Computed properties of HfSe2I2 (C2/m)

This crystal was modelled from ZrSe2I2 (C2/m; itself a constructed crystal) by replacing Zr by Hf.

How was it computed?
VASP relaxed the cell in HSE06+D3, with PBE PAW potentials (Se, I_GW, Hf_pv), a 450 eV cutoff, Gaussian smearing of 0.02 eV, 25% exact exchange screened at 0.2 1/Å, and energies, forces and stresses corrected to twice the k-points along each axis by r2SCAN's change. A copy was also relaxed with r2SCAN+D3(BJ) (our DFT code) and the machine-learned potential PET-OMat-S+D3(BJ).

Computing times, on virtual CPUs of a shared Intel Xeon server
Method | k-points | One run
HSE06+D3 (VASP) | 2×2×2 | not given
r2SCAN+D3(BJ) (our DFT code) | 4×4×4 | 2.9 min on 1 CPU
r2SCAN+D3(BJ)-ATM (our DFT code) | 4×4×4 | 1.8 min on 1 CPU
DSH (VASP) | 2×2×2 | not given
PET-OMat-S+D3(BJ) | n/a | 1 s on 1 CPU
One run is the wall time to compute the 10-atom cell from scratch, at fixed geometry with those k-points, plus any analysis of its bands, orbitals and charges, which differs between methods. One run of DSH (VASP) leaves out the run for its permittivity. Semilocal runs correct the energies, forces and stresses of HSE06+D3 (VASP) for a coarse k-mesh, and a single run's time leaves them out.

Spin-orbit coupling is left out of the properties listed below, though the crystal holds I. The formation energy's elemental references include the I2 molecule. HSE06+D3 (VASP): In tests on layered crystals, this functional mostly had a layer's own lattice within 1%, but put the layers 2 to 3% too far apart. The HSE06+D3 k-mesh is coarse, which can put its gap about 0.1 eV off.

What does the calculation predict?
Band gap (eV): HSE06+D3 gives 2.15, r2SCAN+D3(BJ) gives 1.54
Formation energy (eV/atom): r2SCAN+D3(BJ) gives −1.115, PET-OMat-S+D3(BJ) gives −1.027
Volume per atom (Å³): HSE06+D3 gives 32.92, r2SCAN+D3(BJ) gives 32.33, PET-OMat-S+D3(BJ) gives 30.84
Bulk modulus (GPa): PET-OMat-S+D3(BJ) gives 20
Harmonic-mean electron mass (m_e): r2SCAN+D3(BJ) gives 0.748

In HSE06+D3 the gap is nearly direct. GAM in the program VASP disagrees on the harmonic-mean electron mass, giving 0.985 m_e.

What is known of its stability?
At 0 K, HSE06+D3 finds no imaginary vibration at the zone centre.

Where are the atoms?
The crystal is monoclinic, C2/m (No. 12), with a = 7.248 Å, b = 12.657 Å, c = 7.662 Å, β = 110.5°. Its sites are Se 4i (0.121, 0, 0.297), 4i (0.307, 0, 0.105); Hf 4g (0, 0.1353, 0); I 8j (0.266, 0.2930, 0.236).